Relaxed crystal structures

PbTi3N2 (P63/mmc), relaxed in r2SCAN:
{"group": "P6_3/mmc", "cell": {"a": 3.14, "c": 18.498}, "sites": [["Ti", "2a", 0, 0, 0], ["Ti", "4f", "1/3", "2/3", 0.1194], ["Pb", "2b", 0, 0, 0.25], ["N", "4f", "1/3", "2/3", 0.5664]]}
